Relaxed structures: Im-3m Na(110) on Pnma Ni2Si(001)

3 cells of Na(110) on 2 of Ni2Si(001), with [1-1-1] along [010]; the film is strained by +2.1% and −4.1% in the plane and +1.2% along its normal. The learned potential PET-MAD placed the film on the substrate, for up to three pairs of terminations. DFT then relaxed up to 6 Å on each side of the interface, with the rest of the substrate held and the rest of the film rigid, and the same atoms of each slab alone.

The strained slab of Im-3m Na(110) alone (Na12), relaxed in r2SCAN+rVV10:
12
Lattice="3.698 0 0 0 9.8257 0 0 0 22.4" pbc="T T F"
Na 2.743 2.255 6.752
Na 0.293 5.524 6.765
Na 1.492 8.812 6.765
Na 0.251 0.599 9.696
Na 1.497 3.862 9.7
Na 2.704 7.138 9.686
Na 2.76 2.294 12.657
Na 0.295 5.569 12.657
Na 1.527 8.844 12.657
Na 0.295 0.66 15.648
Na 1.528 3.935 15.648
Na 2.76 7.21 15.648

The interface (Na12Ni32Si16), relaxed in r2SCAN+rVV10:
60
Lattice="3.698 0 0 0 9.8257 0 0 0 38.4" pbc="T T F"
Ni 2.774 0.114 7.242
Ni 2.774 5.027 7.242
Ni 2.772 2.608 7.7
Ni 2.772 7.521 7.7
Si 0.924 1.34 8.016
Si 0.924 6.252 8.016
Ni 0.924 4.005 8.56
Ni 0.924 8.918 8.56
Ni 2.773 0.775 9.495
Ni 2.773 5.688 9.495
Si 2.775 3.423 9.806
Si 2.775 8.336 9.806
Ni 0.925 2.183 10.458
Ni 0.925 7.096 10.458
Ni 0.923 4.636 11.046
Ni 0.923 9.549 11.046
Si 2.774 0.968 11.724
Si 2.774 5.88 11.724
Ni 2.773 3.257 12.088
Ni 2.773 8.17 12.088
Ni 0.925 1.616 12.918
Ni 0.925 6.529 12.918
Si 0.925 3.886 13.298
Si 0.925 8.799 13.298
Ni 2.774 0.21 13.944
Ni 2.774 5.123 13.944
Ni 2.774 2.667 14.552
Ni 2.774 7.58 14.552
Si 0.924 1.409 15.191
Si 0.925 6.359 15.216
Ni 0.924 4.098 15.57
Ni 0.925 8.966 15.575
Ni 2.773 0.837 16.427
Ni 2.773 5.78 16.458
Si 2.773 3.501 16.789
Si 2.774 8.379 16.814
Ni 0.924 2.256 17.396
Ni 0.925 7.15 17.484
Ni 0.923 4.685 18.041
Ni 0.925 9.586 17.997
Si 2.774 0.897 18.73
Si 2.772 5.833 18.802
Ni 2.769 3.204 19.078
Ni 2.776 8.136 19.128
Ni 0.925 1.598 19.789
Ni 0.924 6.499 19.943
Si 0.917 3.955 20.213
Si 0.93 9.011 20.207
Na 2.785 1.61 21.915
Na 2.743 5.031 22.182
Na 2.795 8.069 22.265
Na 1.322 0.04 25.152
Na 3.01 3.226 25.318
Na 0.767 6.478 25.262
Na 0.475 1.585 28.185
Na 1.708 4.86 28.185
Na 2.94 8.136 28.185
Na 2.94 3.227 31.175
Na 0.475 6.502 31.175
Na 1.708 9.777 31.175

The interface (Na12Ni32Si16), relaxed in r2SCAN+rVV10:
60
Lattice="3.698 0 0 0 9.8257 0 0 0 38.4" pbc="T T F"
Ni 0.925 1.605 7.277
Ni 0.925 6.518 7.277
Si 0.925 3.96 7.486
Si 0.925 8.873 7.486
Ni 2.772 0.251 8.216
Ni 2.772 5.164 8.216
Ni 2.773 2.745 8.579
Ni 2.773 7.658 8.579
Si 0.926 1.534 9.445
Si 0.926 6.447 9.445
Ni 0.924 4.099 9.786
Ni 0.924 9.011 9.786
Ni 2.775 0.856 10.617
Ni 2.775 5.769 10.617
Si 2.775 3.449 10.948
Si 2.775 8.362 10.948
Ni 0.925 2.253 11.67
Ni 0.925 7.166 11.67
Ni 0.925 4.702 12.232
Ni 0.925 9.615 12.232
Si 2.774 1.026 12.879
Si 2.774 5.939 12.879
Ni 2.774 3.296 13.259
Ni 2.774 8.209 13.259
Ni 0.925 1.616 14.096
Ni 0.925 6.529 14.096
Si 0.925 3.886 14.476
Si 0.925 8.799 14.476
Ni 2.774 0.213 15.13
Ni 2.773 5.128 15.124
Ni 2.773 2.662 15.713
Ni 2.772 7.586 15.729
Si 0.924 1.457 16.411
Si 0.923 6.383 16.407
Ni 0.924 4.087 16.741
Ni 0.923 8.995 16.761
Ni 2.773 0.853 17.611
Ni 2.772 5.76 17.587
Si 2.773 3.433 17.91
Si 2.771 8.366 17.971
Ni 0.922 7.099 18.743
Ni 0.925 2.186 18.753
Ni 0.927 4.663 19.158
Ni 0.919 9.576 19.184
Si 2.766 0.996 19.945
Si 2.776 5.853 19.889
Ni 2.779 3.313 20.093
Ni 2.767 8.154 20.175
Na 0.934 6.452 22.034
Na 0.944 3.046 22.107
Na 0.878 9.635 22.093
Na 2.607 1.442 25.129
Na 3.26 4.787 25.129
Na 1.253 8.003 25.259
Na 1.12 3.077 28.091
Na 2.353 6.352 28.091
Na 3.586 9.627 28.091
Na 2.353 1.443 31.081
Na 3.586 4.718 31.081
Na 1.12 7.994 31.081
